Relaxed structures from a DFT study of these cases:
- bis(tert-butylimido)bis(dimethylamido)molybdenum adsorbed on a full inhibitor layer of ethanol (bound by EtOH → C2H5O* + ½ H2; 5.9 per nm²) on bare Mo(110)
- the reaction [C2H5O]* + Mo(NtBu)2(NMe2)2 → NMe2* + [C2H5O]Mo(NtBu)2(NMe2) (Mo(NtBu)2(NMe2)2 = bis(tert-butylimido)bis(dimethylamido)molybdenum) at a full inhibitor layer of ethanol (bound by EtOH → C2H5O* + ½ H2; 5.9 per nm²) on bare Mo(110)
- the reaction Mo(NtBu)2(NMe2)2 → Mo(NtBu)2(NMe2)* + NMe2* (Mo(NtBu)2(NMe2)2 = bis(tert-butylimido)bis(dimethylamido)molybdenum) at a full inhibitor layer of ethanol (bound by EtOH → C2H5O* + ½ H2; 5.9 per nm²) on bare Mo(110)
- the reaction Mo(NtBu)2(NMe2)2 → Mo(NtBu)(NMe2)2* + NtBu* (Mo(NtBu)2(NMe2)2 = bis(tert-butylimido)bis(dimethylamido)molybdenum) at a full inhibitor layer of ethanol (bound by EtOH → C2H5O* + ½ H2; 5.9 per nm²) on bare Mo(110)
- bis(tert-butylimido)bis(dimethylamido)molybdenum adsorbed on a full inhibitor layer of ethanol (bound by EtOH → C2H5O* + ½ H2; 5.9 per nm²), less one molecule per cell, on bare Mo(110)
- the reaction Mo(NtBu)2(NMe2)2 → Mo(NtBu)2(NMe2)* + NMe2* (Mo(NtBu)2(NMe2)2 = bis(tert-butylimido)bis(dimethylamido)molybdenum) at a full inhibitor layer of ethanol (bound by EtOH → C2H5O* + ½ H2; 5.9 per nm²), less one molecule per cell, on bare Mo(110)
- the reaction [C2H5O]* + Mo(NtBu)2(NMe2)2 → NMe2* + [C2H5O]Mo(NtBu)2(NMe2) (Mo(NtBu)2(NMe2)2 = bis(tert-butylimido)bis(dimethylamido)molybdenum) at a full inhibitor layer of ethanol (bound by EtOH → C2H5O* + ½ H2; 5.9 per nm²), less one molecule per cell, on bare Mo(110)
- the reaction Mo(NtBu)2(NMe2)2 → Mo(NtBu)(NMe2)2* + NtBu* (Mo(NtBu)2(NMe2)2 = bis(tert-butylimido)bis(dimethylamido)molybdenum) at a full inhibitor layer of ethanol (bound by EtOH → C2H5O* + ½ H2; 5.9 per nm²), less one molecule per cell, on bare Mo(110)

They can include metastable forms and reference structures, such as a clean host or a free molecule. Learned potentials proposed many of the starting structures, and made any amorphous part.

A slab (C16H40Mo88O8), relaxed in r2SCAN+rVV10 with the first 44 atoms held:
152
Lattice="12.9631 0 0 -6.1003 11.8623 0 0 0 25" pbc="T T F"
Mo 6.482 0 6
Mo 9.15 0.539 6
Mo 11.819 1.078 6
Mo 1.525 1.618 6
Mo 4.194 2.157 6
Mo 6.863 2.696 6
Mo 9.532 3.235 6
Mo -0.762 3.774 6
Mo 1.906 4.314 6
Mo 4.575 4.853 6
Mo 7.244 5.392 6
Mo -3.05 5.931 6
Mo -0.381 6.47 6
Mo 2.288 7.01 6
Mo 4.957 7.549 6
Mo 7.625 8.088 6
Mo -2.669 8.627 6
Mo 0 9.166 6
Mo 2.669 9.706 6
Mo 5.338 10.245 6
Mo -4.957 10.784 6
Mo -2.288 11.323 6
Mo 0 0 8.223
Mo 2.669 0.539 8.223
Mo 5.338 1.078 8.223
Mo 8.007 1.618 8.223
Mo 10.676 2.157 8.223
Mo 0.381 2.696 8.223
Mo 3.05 3.235 8.223
Mo 5.719 3.774 8.223
Mo 8.388 4.314 8.223
Mo -1.906 4.853 8.223
Mo 0.763 5.392 8.223
Mo 3.431 5.931 8.223
Mo 6.1 6.47 8.223
Mo 8.769 7.01 8.223
Mo -1.525 7.549 8.223
Mo 1.144 8.088 8.223
Mo 3.813 8.627 8.223
Mo 6.482 9.166 8.223
Mo -3.813 9.706 8.223
Mo -1.144 10.245 8.223
Mo 1.525 10.784 8.223
Mo 4.194 11.323 8.223
Mo 1.541 1.597 10.44
Mo 4.191 2.17 10.448
Mo 6.863 2.695 10.445
Mo 9.536 3.228 10.407
Mo 1.897 4.309 10.437
Mo 4.569 4.877 10.45
Mo -2.69 8.617 10.441
Mo 2.681 9.718 10.412
Mo -4.956 10.768 10.431
Mo 6.495 0.001 10.458
Mo 9.169 0.54 10.466
Mo 11.827 1.068 10.474
Mo -0.759 3.772 10.466
Mo 7.267 5.404 10.459
Mo 9.908 5.928 10.453
Mo -0.39 6.466 10.487
Mo 2.276 7.009 10.479
Mo 4.943 7.554 10.458
Mo 7.611 8.071 10.501
Mo 0.004 9.166 10.475
Mo 5.328 10.249 10.458
Mo -2.263 11.341 10.476
Mo 5.736 3.722 12.533
Mo 0.004 0.087 12.619
Mo 2.552 0.506 12.598
Mo 8.018 1.733 12.562
Mo 0.369 2.805 12.594
Mo 3.103 3.25 12.618
Mo 8.384 4.348 12.65
Mo -1.969 4.713 12.591
Mo 3.391 5.828 12.617
Mo 1.188 8.146 12.552
Mo 3.884 8.619 12.638
Mo 6.539 9.171 12.599
Mo -3.749 9.781 12.603
Mo -1.214 10.194 12.59
Mo 1.531 10.844 12.622
Mo 4.105 11.202 12.633
Mo 5.376 1.148 12.746
Mo 10.613 2.105 12.677
Mo 0.796 5.445 12.745
Mo 6.046 6.409 12.699
Mo 8.868 7.065 12.738
Mo -1.563 7.523 12.664
O 11.342 0.484 14.05
O 3.616 1.606 14.076
O -0.402 4.262 14.088
O 7.68 5.845 14.101
O 4.371 6.991 14.116
O 0.086 7.093 14.07
O 8.13 8.713 14.091
O -0.107 11.314 14.056
C 11.546 0.316 15.457
C 3.407 1.617 15.489
C -0.691 4.164 15.484
H 6.688 4.793 15.537
C 7.488 5.543 15.49
C 4.087 6.864 15.515
C 0.316 7.414 15.453
H 1.105 8.176 15.488
H -1.373 8.732 15.531
C 8.279 8.794 15.516
H -3.193 10.341 15.527
C 0.043 11.185 15.477
H 7.691 0.8 15.565
H -1.49 3.419 15.594
H 3.325 3.758 15.611
H 9.044 4.074 15.642
H 3.069 6.465 15.612
H 5.857 11.173 15.604
H 2.338 1.449 15.661
H 0.682 10.314 15.659
H -4.84 10.943 15.675
H 12.304 1.047 15.766
H -1.095 5.127 15.811
H -3.992 7.999 15.815
H 3.514 8.92 15.751
H 3.945 0.772 15.927
H 0.904 2.812 15.932
H 4.922 3.091 15.921
H 4.774 6.124 15.938
H 0.702 6.518 15.948
H -0.942 10.975 15.909
H 3.446 11.581 15.926
H 6.097 1.427 15.953
H 9.821 1.463 16.043
H 9.567 5.721 16.008
H 7.14 6.451 15.992
H 7.301 8.585 15.963
C -4.169 10.137 15.977
C 6.754 0.567 16.072
C 3.855 2.93 16.089
C 8.747 5.009 16.126
C -0.946 7.912 16.115
H 5.211 8.607 16.108
C 10.265 0.482 16.232
H 1.324 4.507 16.164
H -1.699 7.124 16.171
C 4.202 8.201 16.208
C 0.525 3.773 16.282
H 6.954 0.418 17.137
H -0.729 8.265 17.127
H -4.071 10.137 17.068
H 3.656 2.947 17.164
H 8.58 4.826 17.191
H 10.458 0.38 17.303
H 0.272 3.691 17.343
H 3.965 8.102 17.271

A slab (C16H40Mo88O8), relaxed in r2SCAN+rVV10 with the first 44 atoms held:
152
Lattice="12.9631 0 0 -6.1003 11.8623 0 0 0 25" pbc="T T F"
Mo 6.482 0 6
Mo 9.15 0.539 6
Mo 11.819 1.078 6
Mo 1.525 1.618 6
Mo 4.194 2.157 6
Mo 6.863 2.696 6
Mo 9.532 3.235 6
Mo -0.762 3.774 6
Mo 1.906 4.314 6
Mo 4.575 4.853 6
Mo 7.244 5.392 6
Mo -3.05 5.931 6
Mo -0.381 6.47 6
Mo 2.288 7.01 6
Mo 4.957 7.549 6
Mo 7.625 8.088 6
Mo -2.669 8.627 6
Mo 0 9.166 6
Mo 2.669 9.706 6
Mo 5.338 10.245 6
Mo -4.957 10.784 6
Mo -2.288 11.323 6
Mo 0 0 8.223
Mo 2.669 0.539 8.223
Mo 5.338 1.078 8.223
Mo 8.007 1.618 8.223
Mo 10.676 2.157 8.223
Mo 0.381 2.696 8.223
Mo 3.05 3.235 8.223
Mo 5.719 3.774 8.223
Mo 8.388 4.314 8.223
Mo -1.906 4.853 8.223
Mo 0.763 5.392 8.223
Mo 3.431 5.931 8.223
Mo 6.1 6.47 8.223
Mo 8.769 7.01 8.223
Mo -1.525 7.549 8.223
Mo 1.144 8.088 8.223
Mo 3.813 8.627 8.223
Mo 6.482 9.166 8.223
Mo -3.813 9.706 8.223
Mo -1.144 10.245 8.223
Mo 1.525 10.784 8.223
Mo 4.194 11.323 8.223
Mo 6.867 2.691 10.442
Mo 9.538 3.228 10.409
Mo 1.894 4.302 10.444
Mo 4.575 4.876 10.444
Mo -2.683 8.62 10.437
Mo 2.683 9.714 10.417
Mo -4.953 10.764 10.425
Mo 6.493 0 10.468
Mo 9.164 0.538 10.471
Mo 11.83 1.074 10.472
Mo 1.534 1.598 10.452
Mo 4.192 2.166 10.451
Mo -0.748 3.783 10.472
Mo 7.267 5.401 10.454
Mo -3.044 5.935 10.469
Mo -0.381 6.486 10.472
Mo 2.27 7.004 10.486
Mo 4.945 7.553 10.462
Mo 7.613 8.067 10.496
Mo 0.003 9.168 10.482
Mo 5.327 10.253 10.455
Mo -2.265 11.34 10.48
Mo 5.745 3.733 12.533
Mo -1.992 4.798 12.514
Mo 0.013 0.081 12.616
Mo 2.555 0.492 12.607
Mo 8.032 1.739 12.552
Mo 0.363 2.793 12.639
Mo 3.142 3.226 12.59
Mo 8.322 4.357 12.637
Mo 3.408 5.824 12.594
Mo 1.188 8.132 12.555
Mo 3.887 8.628 12.639
Mo 6.526 9.159 12.57
Mo -3.753 9.772 12.607
Mo -1.212 10.181 12.598
Mo 1.54 10.832 12.633
Mo 4.099 11.23 12.63
Mo 10.682 2.174 12.652
Mo 6.062 6.384 12.734
Mo 8.86 7.085 12.726
Mo -1.536 7.536 12.69
Mo 5.383 1.132 12.75
Mo 0.806 5.35 12.782
O 11.343 0.513 14.037
O 3.542 1.621 14.094
O 7.771 5.887 14.124
O 0.146 7.01 14.067
O 4.404 6.985 14.097
O 8.04 8.814 14.109
O -0.108 11.312 14.053
O 0.511 3.983 14.438
H -1.284 3.234 15.147
H -1.075 4.964 15.337
C -0.537 4.005 15.397
C 0.513 7.198 15.446
H -5.314 10.348 15.399
C 11.472 0.38 15.459
H 2.066 1.434 15.501
C 3.144 1.636 15.473
C 7.952 5.786 15.542
C 4.214 6.856 15.513
H 1.299 7.962 15.473
C 7.939 9.292 15.456
C -0.063 11.231 15.485
H 7.938 3.637 15.635
H 2.878 3.759 15.602
H 7.512 0.918 15.683
H 9.029 5.861 15.737
H 3.293 6.285 15.677
H 3.327 8.806 15.724
H -2.951 9.724 15.7
H 0.6 10.397 15.745
H 5.699 11.217 15.659
H 12.266 1.065 15.779
H 5.855 1.487 15.837
H 6.347 4.376 15.804
H 0.949 6.258 15.798
H -1.105 8.528 15.85
H -1.071 10.987 15.84
H 9.8 1.66 15.908
H 5.045 6.266 15.915
H 7.132 8.737 15.948
H 3.319 11.794 15.862
H 3.655 0.815 15.986
H 4.51 3.211 16.027
H 7.455 6.645 16.007
H 5.059 8.773 16.024
C 6.529 0.665 16.083
C 3.448 2.973 16.107
C 7.401 4.484 16.072
C 10.171 0.664 16.165
C 4.132 8.214 16.17
C -3.729 9.149 16.209
H -1.44 6.851 16.287
C -0.669 7.623 16.274
H -3.411 8.108 16.251
C -0.005 3.77 16.797
H 0.51 2.808 16.851
H 0.705 4.545 17.093
H 6.599 0.578 17.171
H 10.311 0.604 17.248
H 3.168 2.961 17.164
H 7.497 4.45 17.161
H 3.947 8.108 17.242
H -3.846 9.527 17.229
H -0.359 7.828 17.303
H -0.829 3.762 17.515

A slab (C28H70Mo89N4O8), relaxed in r2SCAN+rVV10 with the first 44 atoms held:
199
Lattice="12.9631 0 0 -6.1003 11.8623 0 0 0 32.5" pbc="T T F"
Mo 6.482 0 6
Mo 9.15 0.539 6
Mo 11.819 1.078 6
Mo 1.525 1.618 6
Mo 4.194 2.157 6
Mo 6.863 2.696 6
Mo 9.532 3.235 6
Mo -0.762 3.774 6
Mo 1.906 4.314 6
Mo 4.575 4.853 6
Mo 7.244 5.392 6
Mo -3.05 5.931 6
Mo -0.381 6.47 6
Mo 2.288 7.01 6
Mo 4.957 7.549 6
Mo 7.625 8.088 6
Mo -2.669 8.627 6
Mo 0 9.166 6
Mo 2.669 9.706 6
Mo 5.338 10.245 6
Mo -4.957 10.784 6
Mo -2.288 11.323 6
Mo 0 0 8.223
Mo 2.669 0.539 8.223
Mo 5.338 1.078 8.223
Mo 8.007 1.618 8.223
Mo 10.676 2.157 8.223
Mo 0.381 2.696 8.223
Mo 3.05 3.235 8.223
Mo 5.719 3.774 8.223
Mo 8.388 4.314 8.223
Mo -1.906 4.853 8.223
Mo 0.763 5.392 8.223
Mo 3.431 5.931 8.223
Mo 6.1 6.47 8.223
Mo 8.769 7.01 8.223
Mo -1.525 7.549 8.223
Mo 1.144 8.088 8.223
Mo 3.813 8.627 8.223
Mo 6.482 9.166 8.223
Mo -3.813 9.706 8.223
Mo -1.144 10.245 8.223
Mo 1.525 10.784 8.223
Mo 4.194 11.323 8.223
Mo 9.151 0.527 10.449
Mo 6.857 2.684 10.449
Mo 9.535 3.222 10.429
Mo 1.909 4.301 10.449
Mo -3.052 5.931 10.447
Mo -2.684 8.617 10.429
Mo 2.691 9.727 10.418
Mo -4.972 10.765 10.448
Mo 11.822 1.064 10.472
Mo 1.524 1.595 10.461
Mo 4.187 2.162 10.458
Mo -0.722 3.796 10.466
Mo 4.578 4.871 10.46
Mo 7.244 5.394 10.503
Mo -0.373 6.484 10.459
Mo 2.282 6.997 10.477
Mo 4.96 7.555 10.466
Mo 7.606 8.067 10.491
Mo 0.008 9.168 10.475
Mo 5.34 10.256 10.463
Mo -2.266 11.341 10.471
Mo 0.393 11.861 10.468
Mo 8.02 1.692 12.548
Mo 10.652 2.21 12.529
Mo -1.962 4.853 12.473
Mo 1.178 8.129 12.53
Mo 2.563 0.482 12.582
Mo 0.31 2.739 12.648
Mo 3.131 3.201 12.599
Mo 5.727 3.773 12.619
Mo 8.329 4.329 12.638
Mo 3.386 5.819 12.607
Mo 3.92 8.621 12.57
Mo 6.535 9.068 12.575
Mo -3.738 9.76 12.593
Mo -1.216 10.187 12.579
Mo 1.564 10.829 12.623
Mo -0.013 0.092 12.662
Mo 5.391 1.103 12.737
Mo 8.874 7.057 12.706
Mo -1.527 7.5 12.662
Mo 4.168 11.235 12.67
Mo 0.892 5.356 12.797
Mo 6.132 5.93 13.963
O 3.623 1.514 14.094
O 0.108 7.055 14.084
O 4.328 7.072 14.072
O 8.138 8.705 14.05
O -0.107 11.279 14.057
O 8.215 5.738 14.286
O 5.443 11.606 14.328
O 0.608 3.991 14.407
H 10.616 1.474 14.991
H -1.007 5.031 15.144
H 2.833 7.984 15.098
H 9.88 3.926 15.163
H 1.217 1.282 15.347
H -1.078 3.29 15.345
C 3.747 7.44 15.348
C 11.316 0.695 15.357
C 3.349 1.097 15.446
H 5.518 2.658 15.414
C -0.401 4.145 15.394
C 0.356 7.454 15.442
H 0.856 8.429 15.412
H -4.623 10.986 15.353
H 3.355 0.001 15.465
H -3.266 6.475 15.465
C 8.261 8.861 15.47
H 1.98 10.439 15.494
C -0.072 11.092 15.483
H 12.259 1.196 15.601
N 5.842 5.281 15.572
C 8.873 5.769 15.578
H 4.942 9.202 15.579
H -1.621 8.222 15.749
H -3.648 8.694 15.716
H -0.535 10.128 15.709
H 7.858 0.303 15.798
H 6.751 10.358 15.754
C 2.052 1.652 15.947
H 2.053 2.735 15.864
H 3.485 6.517 15.863
H 1.051 6.733 15.879
H 7.657 8.077 15.937
C -5.147 10.22 15.925
H 5.421 0.001 15.952
H 7.116 2.962 16.02
H 3.545 4.215 16.036
C 9.396 4.425 16.008
C 1.339 11.174 15.995
H 4.16 1.453 16.082
C 4.657 8.322 16.163
C 6.066 2.987 16.3
H 8.152 6.165 16.293
C -0.906 7.569 16.259
H 3.757 11.328 16.35
H 8.614 3.77 16.378
H -1.372 6.599 16.424
H 5.554 7.787 16.476
C 10.735 0.055 16.603
C 5.604 4.395 16.682
C 0.164 4.264 16.805
H 10.13 4.56 16.807
H 1.051 4.9 16.821
H 1.914 1.359 16.99
C 4.094 4.351 16.97
H -4.907 10.358 16.984
H 5.899 2.288 17.124
H 4.119 8.666 17.052
H 1.36 10.989 17.073
H 5.358 11.262 17.09
H 0.443 3.291 17.207
H -0.67 8.012 17.233
H 10.442 0.831 17.317
H 3.763 5.276 17.448
H -0.58 4.7 17.477
H 3.86 3.52 17.642
H 7.412 4.827 17.837
H -3.489 8.432 17.848
C 6.328 4.88 17.947
H 6.049 5.913 18.17
H -3.09 6.751 18.16
H 0.276 0.485 18.26
C -3.574 7.615 18.633
H 6.314 0.56 18.74
H 6.043 4.256 18.798
H 8.316 7.416 18.76
H 6.713 9.909 18.864
H 4.581 0.824 19.027
Mo -2.588 9.85 19.183
H 1.163 10.167 19.152
C 0.419 0.71 19.318
C 5.464 0.294 19.382
H 1.119 1.543 19.404
N -0.863 10.726 19.351
N -3.865 10.974 19.503
H 12.42 1.018 19.736
N -2.923 8.071 19.841
H 0.091 8.903 19.785
C 0.296 9.976 19.799
C 6.844 10.171 19.916
C -5.146 11.346 20.062
H 5.866 10.429 20.331
H 5.695 0.633 20.402
H 7.231 9.299 20.448
H 0.573 10.255 20.825
H -2.656 6.289 20.921
C -3.119 7.28 21.023
H 8.774 7.126 21.227
C -4.934 11.675 21.542
H 1.878 0.633 21.648
H -2.669 7.791 21.874
H 0.22 0.105 22.003
H -4.534 10.805 22.065

A slab (C28H70Mo89N4O8), relaxed in r2SCAN+rVV10 with the first 44 atoms held:
199
Lattice="12.9631 0 0 -6.1003 11.8623 0 0 0 32.5" pbc="T T F"
Mo 6.482 0 6
Mo 9.15 0.539 6
Mo 11.819 1.078 6
Mo 1.525 1.618 6
Mo 4.194 2.157 6
Mo 6.863 2.696 6
Mo 9.532 3.235 6
Mo -0.762 3.774 6
Mo 1.906 4.314 6
Mo 4.575 4.853 6
Mo 7.244 5.392 6
Mo -3.05 5.931 6
Mo -0.381 6.47 6
Mo 2.288 7.01 6
Mo 4.957 7.549 6
Mo 7.625 8.088 6
Mo -2.669 8.627 6
Mo 0 9.166 6
Mo 2.669 9.706 6
Mo 5.338 10.245 6
Mo -4.957 10.784 6
Mo -2.288 11.323 6
Mo 0 0 8.223
Mo 2.669 0.539 8.223
Mo 5.338 1.078 8.223
Mo 8.007 1.618 8.223
Mo 10.676 2.157 8.223
Mo 0.381 2.696 8.223
Mo 3.05 3.235 8.223
Mo 5.719 3.774 8.223
Mo 8.388 4.314 8.223
Mo -1.906 4.853 8.223
Mo 0.763 5.392 8.223
Mo 3.431 5.931 8.223
Mo 6.1 6.47 8.223
Mo 8.769 7.01 8.223
Mo -1.525 7.549 8.223
Mo 1.144 8.088 8.223
Mo 3.813 8.627 8.223
Mo 6.482 9.166 8.223
Mo -3.813 9.706 8.223
Mo -1.144 10.245 8.223
Mo 1.525 10.784 8.223
Mo 4.194 11.323 8.223
Mo 6.862 2.689 10.449
Mo 9.534 3.243 10.422
Mo 1.907 4.302 10.437
Mo 4.579 4.876 10.449
Mo -2.688 8.62 10.418
Mo 2.682 9.72 10.417
Mo -4.965 10.76 10.431
Mo 6.491 0.005 10.469
Mo 9.162 0.541 10.464
Mo 11.827 1.076 10.468
Mo 1.533 1.6 10.453
Mo 4.196 2.162 10.466
Mo -0.736 3.79 10.474
Mo 7.243 5.398 10.503
Mo -3.049 5.936 10.453
Mo -0.38 6.487 10.461
Mo 2.279 7.003 10.478
Mo 4.959 7.56 10.472
Mo 7.61 8.067 10.481
Mo 0.008 9.168 10.475
Mo 5.334 10.255 10.453
Mo -2.268 11.34 10.475
Mo 8.017 1.707 12.542
Mo -1.95 4.797 12.49
Mo 1.173 8.132 12.529
Mo 0.019 0.076 12.603
Mo 2.547 0.476 12.593
Mo 10.729 2.176 12.634
Mo 0.368 2.785 12.641
Mo 3.137 3.206 12.582
Mo 5.733 3.79 12.629
Mo 8.336 4.323 12.638
Mo 3.405 5.829 12.596
Mo 3.925 8.646 12.588
Mo 6.518 9.094 12.583
Mo -3.754 9.752 12.597
Mo -1.224 10.172 12.567
Mo 1.536 10.846 12.642
Mo 4.105 11.251 12.61
Mo 8.884 7.079 12.69
Mo -1.528 7.511 12.66
Mo 5.409 1.121 12.758
Mo 0.908 5.357 12.792
O 11.319 0.516 14.044
Mo 6.106 5.953 13.991
O 3.573 1.586 14.062
O 0.11 7.003 14.066
O 4.298 7.085 14.094
O 8.083 8.766 14.085
O -0.168 11.249 14.068
O 8.19 5.801 14.246
O 0.831 3.914 14.423
H 2.778 8.051 15.017
H 10.111 4.239 15.265
H -0.814 4.736 15.344
C 3.625 7.431 15.326
H 1.152 1.409 15.401
H -3.302 6.654 15.363
C 0.371 7.3 15.445
C 7.856 9.177 15.442
H 7.337 10.143 15.387
C 11.263 0.323 15.463
H 9.206 0.905 15.529
C 3.275 1.71 15.467
H -0.694 2.991 15.456
C -0.101 3.915 15.493
C 8.85 5.942 15.525
H 0.863 8.279 15.481
C -0.375 10.959 15.456
H -4.004 11.784 15.511
N 5.876 5.362 15.634
H -3.054 9.761 15.635
H -0.486 9.875 15.552
H 5.052 11.111 15.639
H 3.162 2.774 15.68
H 5.683 2.809 15.667
H 3.246 6.509 15.763
H 1.078 6.556 15.814
H -1.605 8.007 15.801
H 4.887 9.094 15.787
H -1.321 11.409 15.765
H 12.226 0.636 15.883
C 2.033 0.955 15.858
H 7.171 8.451 15.892
H 4.134 1.345 16.03
C 9.389 4.622 15.993
H 1.705 10.952 15.994
H 7.016 0.668 16.148
C 10.125 1.093 16.087
H 10.318 2.165 16.068
H 8.595 3.883 16.067
H 8.124 6.369 16.217
H 3.548 4.535 16.34
C -0.882 7.343 16.276
C 4.483 8.211 16.287
C -3.838 9.308 16.251
C 0.779 11.457 16.289
H -1.334 6.359 16.397
C 6.038 3.151 16.641
H -3.485 8.344 16.61
H 7.119 3.017 16.653
H 5.305 7.611 16.673
C 0.572 4.028 16.85
C 5.655 4.623 16.851
H 1.176 4.933 16.93
H 1.94 0.944 16.95
H 1.225 3.175 17.037
H 9.876 4.729 16.968
H 9.982 0.78 17.126
H 3.858 8.545 17.123
H -3.999 9.955 17.117
C 4.164 4.709 17.222
H -0.648 7.74 17.268
H 0.587 11.264 17.349
H 5.609 2.523 17.427
H 6.794 10.919 17.509
H -0.189 4.053 17.636
H 3.921 5.693 17.63
H 7.54 5.066 17.865
H 3.917 3.952 17.97
C 6.47 5.207 18.018
H 6.267 6.273 18.137
H -0.25 1.456 18.341
H 5.318 10.52 18.403
C 6.408 10.579 18.47
H 6.798 9.577 18.663
H -2.418 8.084 18.824
H 6.193 4.704 18.949
H -0.303 9.335 19.034
H 11.254 1.035 19.257
C 12.345 1.077 19.297
H -3.895 8.774 19.523
C 6.818 11.548 19.58
N -4.704 11.634 19.619
C -2.822 8.666 19.662
N -2.188 9.967 19.734
Mo -3.007 11.73 19.793
H 5.447 2.737 19.864
C -0.752 9.853 19.892
H 3.225 3.706 20.027
H -0.279 10.836 19.96
H -0.329 1.776 20.084
H 5.69 1.026 20.199
N 3.679 1.663 20.26
H 1.838 2.65 20.361
C 5.093 1.898 20.478
C 2.885 2.828 20.593
H -2.641 8.099 20.585
H -0.497 9.296 20.804
C 6.343 11.039 20.942
H 5.253 10.966 20.956
H 6.766 10.054 21.146
H 5.301 2.129 21.531
H 2.976 3.064 21.661
H 6.664 11.718 21.733

A slab (C16H40Mo88O8), relaxed in r2SCAN+rVV10 with the first 44 atoms held:
152
Lattice="12.9631 0 0 -6.1003 11.8623 0 0 0 25" pbc="T T F"
Mo 6.482 0 6
Mo 9.15 0.539 6
Mo 11.819 1.078 6
Mo 1.525 1.618 6
Mo 4.194 2.157 6
Mo 6.863 2.696 6
Mo 9.532 3.235 6
Mo -0.762 3.774 6
Mo 1.906 4.314 6
Mo 4.575 4.853 6
Mo 7.244 5.392 6
Mo -3.05 5.931 6
Mo -0.381 6.47 6
Mo 2.288 7.01 6
Mo 4.957 7.549 6
Mo 7.625 8.088 6
Mo -2.669 8.627 6
Mo 0 9.166 6
Mo 2.669 9.706 6
Mo 5.338 10.245 6
Mo -4.957 10.784 6
Mo -2.288 11.323 6
Mo 0 0 8.223
Mo 2.669 0.539 8.223
Mo 5.338 1.078 8.223
Mo 8.007 1.618 8.223
Mo 10.676 2.157 8.223
Mo 0.381 2.696 8.223
Mo 3.05 3.235 8.223
Mo 5.719 3.774 8.223
Mo 8.388 4.314 8.223
Mo -1.906 4.853 8.223
Mo 0.763 5.392 8.223
Mo 3.431 5.931 8.223
Mo 6.1 6.47 8.223
Mo 8.769 7.01 8.223
Mo -1.525 7.549 8.223
Mo 1.144 8.088 8.223
Mo 3.813 8.627 8.223
Mo 6.482 9.166 8.223
Mo -3.813 9.706 8.223
Mo -1.144 10.245 8.223
Mo 1.525 10.784 8.223
Mo 4.194 11.323 8.223
Mo 6.872 2.691 10.44
Mo 9.546 3.231 10.41
Mo 1.896 4.302 10.445
Mo 4.578 4.878 10.442
Mo -2.69 8.614 10.435
Mo 2.681 9.716 10.422
Mo -4.955 10.765 10.43
Mo 6.493 0 10.464
Mo 9.163 0.537 10.467
Mo 11.83 1.073 10.473
Mo 1.531 1.597 10.462
Mo 4.192 2.165 10.459
Mo -0.744 3.787 10.473
Mo 7.271 5.399 10.451
Mo -3.043 5.935 10.467
Mo -0.384 6.488 10.468
Mo 2.271 7.006 10.483
Mo 4.945 7.554 10.462
Mo 7.611 8.067 10.495
Mo 0.002 9.168 10.477
Mo 5.325 10.254 10.455
Mo -2.271 11.342 10.482
Mo 8.027 1.727 12.546
Mo 5.759 3.739 12.534
Mo -1.974 4.797 12.529
Mo 1.192 8.127 12.545
Mo 0.007 0.079 12.631
Mo 2.539 0.484 12.628
Mo 10.701 2.187 12.644
Mo 0.371 2.79 12.646
Mo 3.148 3.227 12.584
Mo 8.333 4.358 12.634
Mo 3.421 5.832 12.588
Mo 3.887 8.63 12.643
Mo 6.518 9.16 12.566
Mo -3.762 9.768 12.613
Mo -1.225 10.179 12.578
Mo 1.531 10.846 12.64
Mo 4.092 11.242 12.625
Mo 5.409 1.122 12.749
Mo 6.062 6.375 12.733
Mo 8.855 7.075 12.729
Mo -1.536 7.53 12.682
Mo 0.821 5.355 12.778
O 11.312 0.53 14.046
O 3.632 1.616 14.061
O 7.767 5.867 14.131
O 0.14 7.03 14.06
O 4.426 6.973 14.101
O 8.023 8.798 14.104
O -0.167 11.274 14.064
O 0.741 3.941 14.422
H -1.036 4.527 15.317
C 0.48 7.334 15.422
H 0.951 8.326 15.424
H 7.567 10.3 15.414
C 11.26 0.374 15.474
C 3.531 1.934 15.46
H -0.634 2.825 15.452
H 3.284 3 15.546
C -0.197 3.83 15.481
C 7.942 5.727 15.547
C 4.256 6.788 15.514
C 7.856 9.242 15.456
C -0.367 11.058 15.465
H 9.21 0.978 15.6
H 7.875 3.575 15.6
H -0.413 9.977 15.628
H 1.502 1.289 15.689
H 9.02 5.767 15.743
H 3.419 6.094 15.666
H 1.237 6.612 15.738
H 5.002 11.172 15.68
H -1.343 11.472 15.731
H 6.299 4.344 15.79
H 3.137 8.607 15.763
H -3.026 9.596 15.787
H 12.242 0.656 15.874
H 4.522 1.788 15.905
H 10.345 2.281 15.925
H 5.158 6.304 15.902
H -1.476 8.021 15.905
H 7.022 8.679 15.89
H 2.689 0.023 15.997
H 7.469 6.587 16.032
H 1.699 11.212 16.014
H 6.92 0.886 16.065
C 2.48 1.086 16.134
C 10.161 1.215 16.078
C 7.358 4.427 16.052
H 4.863 8.777 16.064
C 4.009 8.111 16.198
C -0.738 7.328 16.308
H -3.58 8.01 16.341
C -3.851 9.063 16.267
C 0.744 11.678 16.273
H -1.194 6.34 16.358
C 0.452 4.049 16.834
H 0.891 5.043 16.919
H 1.24 3.315 17.001
H 7.461 4.374 17.139
H 10.082 1.018 17.151
H 2.443 1.304 17.205
H -0.471 7.644 17.32
H 3.841 7.962 17.268
H -3.994 9.46 17.276
H 0.56 11.536 17.341
H -0.294 3.938 17.626
